Relaxed structures: P21/m TaSe3(001) on P-3m1 HfSe2(0001)

4 cells of TaSe3(001) on 11 of HfSe2(0001), with [100] along [5-4-10]; the film is strained by +1.8% and −5.0% in the plane and +1.5% along its normal. The learned potential PET-MAD placed the film on the substrate, for up to three pairs of terminations. DFT then relaxed up to 6 Å on each side of the interface, with the rest of the substrate held and the rest of the film rigid, and the same atoms of each slab alone.

The interface (44 Hf, 184 Se and 32 Ta atoms), relaxed in r2SCAN+rVV10:
260
Lattice="-1.8774 9.7552 0 -13.1417 -3.2517 0 0 0 57.6" pbc="T T F"
Se -11.267 -2.169 6.918
Se -13.144 1.083 6.918
Se -9.389 1.083 6.918
Se -5.635 1.083 6.918
Se -1.88 1.083 6.918
Se -11.267 4.334 6.918
Se -7.512 4.334 6.918
Se -3.757 4.334 6.918
Se -9.389 7.586 6.918
Se -5.635 7.586 6.918
Se -1.88 7.586 6.918
Hf -11.268 -0.006 8.472
Hf -7.514 -0.006 8.472
Hf -3.759 -0.006 8.472
Hf -13.146 3.245 8.472
Hf -9.391 3.245 8.472
Hf -5.636 3.245 8.472
Hf -1.881 3.245 8.472
Hf -11.268 6.497 8.472
Hf -7.514 6.497 8.472
Hf -3.759 6.497 8.472
Hf -1.882 9.749 8.472
Se -13.143 -1.082 10.023
Se -9.389 -1.082 10.023
Se -5.634 -1.082 10.023
Se -11.266 2.17 10.023
Se -7.511 2.17 10.023
Se -3.756 2.17 10.023
Se -13.143 5.422 10.023
Se -9.389 5.422 10.023
Se -5.634 5.422 10.023
Se -1.879 5.422 10.023
Se -3.756 8.673 10.023
Se -11.264 -2.168 13.13
Se -13.142 1.084 13.13
Se -9.387 1.084 13.13
Se -5.632 1.084 13.13
Se -1.877 1.084 13.13
Se -11.264 4.336 13.13
Se -7.509 4.336 13.13
Se -3.755 4.336 13.13
Se -9.387 7.587 13.13
Se -5.632 7.587 13.13
Se -1.877 7.587 13.13
Hf -11.264 0 14.685
Hf -7.509 0 14.685
Hf -3.755 0 14.685
Hf 0 0 14.685
Hf -13.142 3.252 14.685
Hf -9.387 3.252 14.685
Hf -5.632 3.252 14.685
Hf -1.877 3.252 14.685
Hf -11.264 6.503 14.685
Hf -7.509 6.504 14.685
Hf -3.755 6.504 14.685
Se -13.142 -1.084 16.24
Se -9.387 -1.084 16.24
Se -5.632 -1.084 16.24
Se -11.264 2.168 16.24
Se -7.509 2.168 16.24
Se -3.755 2.168 16.24
Se -13.142 5.42 16.24
Se -9.387 5.42 16.24
Se -5.632 5.42 16.24
Se -1.877 5.42 16.24
Se -3.755 8.671 16.24
Se -11.264 -2.168 19.32
Se -13.142 1.084 19.32
Se -9.387 1.084 19.32
Se -5.632 1.084 19.32
Se -1.877 1.084 19.32
Se -11.264 4.336 19.32
Se -7.509 4.336 19.32
Se -3.755 4.336 19.32
Se -9.387 7.587 19.32
Se -5.632 7.587 19.32
Se -1.877 7.587 19.32
Hf -11.264 0 20.875
Hf -7.509 0 20.875
Hf -3.755 0 20.875
Hf 0 0 20.875
Hf -13.142 3.252 20.875
Hf -9.387 3.252 20.875
Hf -5.632 3.252 20.875
Hf -1.877 3.252 20.875
Hf -11.264 6.503 20.875
Hf -7.509 6.504 20.875
Hf -3.755 6.504 20.875
Se -13.142 -1.084 22.43
Se -9.387 -1.084 22.43
Se -5.632 -1.084 22.43
Se -11.264 2.168 22.43
Se -7.509 2.168 22.43
Se -3.755 2.168 22.43
Se -13.142 5.42 22.43
Se -9.387 5.42 22.43
Se -5.632 5.42 22.43
Se -1.877 5.42 22.43
Se -3.755 8.671 22.43
Se -11.287 -2.142 25.526
Se -13.148 1.074 25.54
Se -9.401 1.069 25.532
Se -5.635 1.07 25.531
Se -1.883 1.086 25.542
Se -11.283 4.336 25.498
Se -7.516 4.324 25.486
Se -3.748 4.323 25.515
Se -9.398 7.621 25.496
Se -5.623 7.612 25.504
Se -1.88 7.602 25.52
Hf -9.4 3.256 27.05
Hf -11.267 6.513 27.038
Hf -7.51 6.505 27.016
Hf -11.272 0.008 27.113
Hf -7.515 0.007 27.1
Hf -3.756 -0.002 27.105
Hf -0.001 0.004 27.096
Hf -5.643 3.249 27.057
Hf -1.886 3.249 27.099
Hf -13.149 3.253 27.073
Hf -3.755 6.498 27.057
Se -5.64 -1.107 28.645
Se -11.269 2.192 28.642
Se -7.526 2.186 28.63
Se -13.123 5.433 28.617
Se -9.383 5.434 28.564
Se -5.649 5.418 28.576
Se -1.889 5.424 28.631
Se -13.15 -1.084 28.675
Se -9.39 -1.094 28.657
Se -3.776 2.169 28.651
Se -3.752 8.661 28.65
Se -10.868 4.788 31.523
Se -7.572 5.594 31.522
Se -14.159 4.024 31.574
Se -4.293 6.456 31.571
Se -13.401 0.898 32.168
Se -10.105 1.695 32.175
Se -6.815 2.51 32.196
Se -3.54 3.339 32.188
Se -11.101 -1.441 32.422
Se -7.812 -0.63 32.428
Se -4.528 0.187 32.428
Se -1.247 1.001 32.423
Ta -12.197 3.12 32.916
Ta -8.911 3.927 32.913
Ta -5.625 4.748 32.931
Ta -2.341 5.567 32.933
Ta -12.973 -0.964 34.172
Ta -9.685 -0.157 34.176
Ta -6.398 0.654 34.184
Ta -3.115 1.473 34.179
Se -14.052 3.677 34.637
Se -10.769 4.487 34.621
Se -7.489 5.301 34.626
Se -4.202 6.118 34.643
Se -10.888 -2.431 34.745
Se -1.029 0.01 34.745
Se -7.6 -1.621 34.754
Se -4.311 -0.806 34.755
Se -11.76 1.245 34.935
Se -8.475 2.056 34.938
Se -5.19 2.87 34.943
Se -1.903 3.685 34.94
Se -12.999 -0.905 36.974
Se -9.713 -0.092 36.974
Se -6.428 0.72 36.974
Se -3.143 1.533 36.974
Se -13.855 2.801 37.099
Se -10.57 3.614 37.099
Se -7.284 4.427 37.099
Se -3.999 5.24 37.099
Se -12.639 6.438 37.379
Se -9.353 7.251 37.379
Se -6.068 8.064 37.379
Se -2.782 8.877 37.379
Ta -11.787 1.327 37.677
Ta -8.502 2.14 37.677
Ta -5.216 2.953 37.677
Ta -1.931 3.766 37.677
Ta -12.652 -2.767 39.107
Ta -9.367 -1.954 39.107
Ta -6.081 -1.141 39.107
Ta -2.796 -0.329 39.107
Se -13.668 1.781 39.431
Se -10.382 2.594 39.431
Se -7.097 3.407 39.431
Se -3.811 4.22 39.431
Se -11.436 -0.49 39.715
Se -8.151 0.323 39.715
Se -4.865 1.136 39.715
Se -1.58 1.949 39.715
Se -12.518 5.764 40.208
Se -9.232 6.577 40.208
Se -5.947 7.39 40.208
Se -2.662 8.203 40.208
Se -12.781 -2.452 41.939
Se -9.496 -1.639 41.939
Se -6.21 -0.826 41.939
Se -2.925 -0.013 41.939
Se -13.86 3.8 42.43
Se -10.575 4.613 42.43
Se -7.289 5.426 42.43
Se -4.004 6.239 42.43
Se -11.633 1.527 42.712
Se -8.348 2.34 42.712
Se -5.062 3.153 42.712
Se -1.777 3.966 42.712
Ta -12.647 6.077 43.04
Ta -9.361 6.89 43.04
Ta -6.076 7.703 43.04
Ta -2.79 8.516 43.04
Ta -13.513 1.978 44.467
Ta -10.227 2.791 44.467
Ta -6.942 3.603 44.467
Ta -3.657 4.416 44.467
Se -12.658 -3.13 44.767
Se -9.373 -2.317 44.767
Se -6.087 -1.504 44.767
Se -2.802 -0.691 44.767
Se -11.444 0.505 45.049
Se -8.159 1.318 45.049
Se -4.873 2.131 45.049
Se -1.588 2.944 45.049
Se -12.3 4.211 45.17
Se -9.015 5.024 45.17
Se -5.729 5.837 45.17
Se -2.444 6.65 45.17
Se -13.538 2.048 47.209
Se -10.252 2.861 47.209
Se -6.967 3.674 47.209
Se -3.681 4.487 47.209
Se -14.422 5.748 47.405
Se -11.137 6.561 47.405
Se -7.851 7.374 47.405
Se -4.566 8.187 47.405
Se -11.239 -0.391 47.554
Se -7.954 0.422 47.554
Se -4.668 1.235 47.554
Se -1.383 2.048 47.554
Ta -12.331 4.262 47.933
Ta -9.046 5.075 47.933
Ta -5.76 5.888 47.933
Ta -2.475 6.701 47.933
Ta -13.106 0.178 49.256
Ta -9.82 0.991 49.256
Ta -6.535 1.803 49.256
Ta -3.25 2.616 49.256
Se -14.213 4.776 49.679
Se -10.927 5.589 49.679
Se -7.642 6.402 49.679
Se -4.356 7.215 49.679
Se -11.907 2.437 49.963
Se -8.622 3.249 49.963
Se -5.337 4.062 49.963
Se -2.051 4.875 49.963
Se -11.163 -0.632 50.698
Se -7.878 0.181 50.698
Se -4.592 0.994 50.698
Se -1.307 1.807 50.698

The strained slab of P21/m TaSe3(001) alone (96 Se and 32 Ta atoms), relaxed in r2SCAN+rVV10:
128
Lattice="-1.8774 9.7552 0 -13.1417 -3.2517 0 0 0 33.6" pbc="T T F"
Se -14.123 3.902 7.174
Se -10.838 4.715 7.174
Se -7.553 5.528 7.174
Se -4.267 6.341 7.174
Se -13.385 0.844 7.919
Se -10.1 1.657 7.919
Se -6.814 2.47 7.919
Se -3.529 3.283 7.919
Se -11.093 -1.462 8.181
Se -7.808 -0.649 8.181
Se -4.523 0.164 8.181
Se -1.237 0.976 8.181
Ta -12.185 3.091 8.611
Ta -8.9 3.904 8.611
Ta -5.614 4.717 8.611
Ta -2.329 5.53 8.611
Ta -12.965 -0.995 9.926
Ta -9.68 -0.182 9.926
Ta -6.394 0.631 9.926
Ta -3.109 1.444 9.926
Se -14.05 3.658 10.32
Se -10.764 4.471 10.32
Se -7.479 5.284 10.32
Se -4.193 6.097 10.32
Se -10.88 -2.456 10.507
Se -7.594 -1.643 10.507
Se -4.308 -0.83 10.507
Se -1.023 -0.017 10.507
Se -11.755 1.23 10.666
Se -8.47 2.043 10.666
Se -5.185 2.856 10.666
Se -1.899 3.669 10.666
Se -12.996 -0.918 12.703
Se -9.71 -0.105 12.703
Se -6.425 0.708 12.703
Se -3.139 1.521 12.703
Se -13.852 2.789 12.828
Se -10.566 3.602 12.828
Se -7.281 4.415 12.828
Se -3.996 5.228 12.828
Se -12.635 6.426 13.108
Se -9.35 7.239 13.108
Se -6.064 8.052 13.108
Se -2.779 8.865 13.108
Ta -11.784 1.315 13.406
Ta -8.498 2.128 13.406
Ta -5.213 2.941 13.406
Ta -1.928 3.754 13.406
Ta -12.649 -2.78 14.836
Ta -9.364 -1.967 14.836
Ta -6.078 -1.154 14.836
Ta -2.793 -0.341 14.836
Se -13.664 1.769 15.161
Se -10.379 2.582 15.161
Se -7.094 3.394 15.161
Se -3.808 4.207 15.161
Se -11.433 -0.502 15.444
Se -8.148 0.311 15.444
Se -4.862 1.124 15.444
Se -1.577 1.937 15.444
Se -12.515 5.752 15.937
Se -9.229 6.565 15.937
Se -5.944 7.378 15.937
Se -2.658 8.19 15.937
Se -12.778 -2.464 17.668
Se -9.492 -1.651 17.668
Se -6.207 -0.838 17.668
Se -2.922 -0.026 17.668
Se -13.857 3.788 18.159
Se -10.572 4.601 18.159
Se -7.286 5.414 18.159
Se -4.001 6.226 18.159
Se -11.63 1.515 18.441
Se -8.345 2.328 18.441
Se -5.059 3.141 18.441
Se -1.774 3.954 18.441
Ta -12.643 6.065 18.769
Ta -9.358 6.877 18.769
Ta -6.072 7.69 18.769
Ta -2.787 8.503 18.769
Ta -13.51 1.965 20.197
Ta -10.224 2.778 20.197
Ta -6.939 3.591 20.197
Ta -3.653 4.404 20.197
Se -14.532 6.613 20.497
Se -11.247 7.426 20.497
Se -7.962 8.239 20.497
Se -4.676 9.052 20.497
Se -11.441 0.493 20.778
Se -8.156 1.306 20.778
Se -4.87 2.119 20.778
Se -1.585 2.932 20.778
Se -12.297 4.199 20.899
Se -9.011 5.012 20.899
Se -5.726 5.825 20.899
Se -2.441 6.638 20.899
Se -13.534 2.036 22.939
Se -10.249 2.849 22.939
Se -6.963 3.662 22.939
Se -3.678 4.475 22.939
Se -14.419 5.736 23.134
Se -11.133 6.549 23.134
Se -7.848 7.362 23.134
Se -4.563 8.175 23.134
Se -11.236 -0.403 23.283
Se -7.951 0.41 23.283
Se -4.665 1.222 23.283
Se -1.38 2.035 23.283
Ta -12.328 4.25 23.662
Ta -9.043 5.063 23.662
Ta -5.757 5.876 23.662
Ta -2.472 6.689 23.662
Ta -13.103 0.165 24.985
Ta -9.817 0.978 24.985
Ta -6.532 1.791 24.985
Ta -3.247 2.604 24.985
Se -14.209 4.764 25.409
Se -10.924 5.577 25.409
Se -7.639 6.39 25.409
Se -4.353 7.203 25.409
Se -11.904 2.424 25.692
Se -8.619 3.237 25.692
Se -5.333 4.05 25.692
Se -2.048 4.863 25.692
Se -11.16 -0.644 26.427
Se -7.874 0.169 26.427
Se -4.589 0.982 26.427
Se -1.304 1.795 26.427
